Relaxed structures: Hf6PdIn2

One point defect at a time was put into Hf6PdIn2: Hf vacancy (13-fold site); Hf interstitial; H interstitial. The perfect cell has 27 atoms. Its lattice was held, and the atoms relaxed.

A neutral Hf vacancy (13-fold site) in Hf6PdIn2 (P-62m), 27-atom cell, relaxed in r2SCAN:
{"group": "Amm2", "cell": {"a": 10.188, "b": 13.992, "c": 8.078}, "sites": [["Hf", "2b", 0.5, 0, 0.2593], ["Hf", "4c", 0.1763, 0, 0.2509], ["Hf", "4c", 0.3498, 0, 0.6014], ["Hf", "4d", 0, 0.1957, 0.193], ["Hf", "4e", 0.5, 0.1302, 0.8669], ["Hf", "8f", 0.1666, 0.1323, 0.8767], ["Hf", "8f", 0.3171, 0.1997, 0.1984], ["In", "4e", 0.5, 0.1716, 0.4948], ["In", "8f", 0.1515, 0.1544, 0.5062], ["Pd", "2a", 0, 0, 0.0041], ["Pd", "4c", 0.3356, 0, 0.9948]]}

A neutral Hf vacancy (13-fold site) in Hf6PdIn2 (P-62m), 27-atom cell, relaxed in PBEsol:
{"group": "Amm2", "cell": {"a": 10.066, "b": 13.895, "c": 8.022}, "sites": [["Hf", "2b", 0.5, 0, 0.7393], ["Hf", "4c", 0.1749, 0, 0.7477], ["Hf", "4c", 0.3492, 0, 0.3968], ["Hf", "4d", 0, 0.195, 0.8074], ["Hf", "4e", 0.5, 0.1313, 0.1337], ["Hf", "8f", 0.1663, 0.1337, 0.1243], ["Hf", "8f", 0.3169, 0.1991, 0.802], ["In", "4e", 0.5, 0.1716, 0.505], ["In", "8f", 0.1512, 0.154, 0.4935], ["Pd", "2a", 0, 0, 0.9977], ["Pd", "4c", 0.3355, 0, 0.0054]]}

A neutral Hf interstitial in Hf6PdIn2 (P-62m), 27-atom cell, relaxed in r2SCAN:
{"group": "Amm2", "cell": {"a": 10.188, "b": 13.992, "c": 8.078}, "sites": [["Hf", "2a", 0, 0, 0.3771], ["Hf", "2a", 0, 0, 0.6884], ["Hf", "2b", 0.5, 0, 0.2687], ["Hf", "4c", 0.2204, 0, 0.2282], ["Hf", "4c", 0.3279, 0, 0.6114], ["Hf", "4d", 0, 0.1978, 0.1995], ["Hf", "4e", 0.5, 0.1429, 0.8612], ["Hf", "8f", 0.1731, 0.1315, 0.8816], ["Hf", "8f", 0.3262, 0.2019, 0.199], ["In", "4e", 0.5, 0.1636, 0.4988], ["In", "8f", 0.1584, 0.1619, 0.5055], ["Pd", "2a", 0, 0, 0.0339], ["Pd", "4c", 0.3599, 0, 0.9739]]}

A neutral Hf interstitial in Hf6PdIn2 (P-62m), 27-atom cell, relaxed in PBEsol:
{"group": "Amm2", "cell": {"a": 10.066, "b": 13.895, "c": 8.022}, "sites": [["Hf", "2a", 0, 0, 0.3059], ["Hf", "2a", 0, 0, 0.6203], ["Hf", "2b", 0.5, 0, 0.7329], ["Hf", "4c", 0.2215, 0, 0.7708], ["Hf", "4c", 0.3311, 0, 0.3861], ["Hf", "4d", 0, 0.197, 0.801], ["Hf", "4e", 0.5, 0.1446, 0.1416], ["Hf", "8f", 0.1729, 0.1335, 0.1172], ["Hf", "8f", 0.3263, 0.2017, 0.8021], ["In", "4e", 0.5, 0.1633, 0.503], ["In", "8f", 0.1591, 0.1609, 0.4939], ["Pd", "2a", 0, 0, 0.9656], ["Pd", "4c", 0.36, 0, 0.0294]]}

A neutral H interstitial in Hf6PdIn2 (P-62m), 27-atom cell, relaxed in r2SCAN:
{"group": "Amm2", "cell": {"a": 10.188, "b": 13.992, "c": 8.078}, "sites": [["H", "2b", 0.5, 0, 0.7328], ["Hf", "2a", 0, 0, 0.6017], ["Hf", "2b", 0.5, 0, 0.2536], ["Hf", "4c", 0.1648, 0, 0.254], ["Hf", "4c", 0.3318, 0, 0.6019], ["Hf", "4d", 0, 0.197, 0.1911], ["Hf", "4e", 0.5, 0.1299, 0.8693], ["Hf", "8f", 0.1664, 0.1295, 0.8654], ["Hf", "8f", 0.3344, 0.1971, 0.1917], ["In", "4e", 0.5, 0.1663, 0.4947], ["In", "8f", 0.1667, 0.1666, 0.4942], ["Pd", "2a", 0, 0, 0.9947], ["Pd", "4c", 0.33, 0, 0.9987]]}

A neutral H interstitial in Hf6PdIn2 (P-62m), 27-atom cell, relaxed in PBEsol:
{"group": "Amm2", "cell": {"a": 10.066, "b": 13.895, "c": 8.022}, "sites": [["H", "2b", 0.5, 0, 0.2657], ["Hf", "2a", 0, 0, 0.3978], ["Hf", "2b", 0.5, 0, 0.7452], ["Hf", "4c", 0.1645, 0, 0.7438], ["Hf", "4c", 0.3305, 0, 0.3968], ["Hf", "4d", 0, 0.1963, 0.8095], ["Hf", "4e", 0.5, 0.1307, 0.1313], ["Hf", "8f", 0.1664, 0.1306, 0.1361], ["Hf", "8f", 0.3347, 0.1965, 0.8087], ["In", "4e", 0.5, 0.1659, 0.5047], ["In", "8f", 0.1666, 0.1668, 0.5059], ["Pd", "2a", 0, 0, 0.0054], ["Pd", "4c", 0.3292, 0, 0.0013]]}
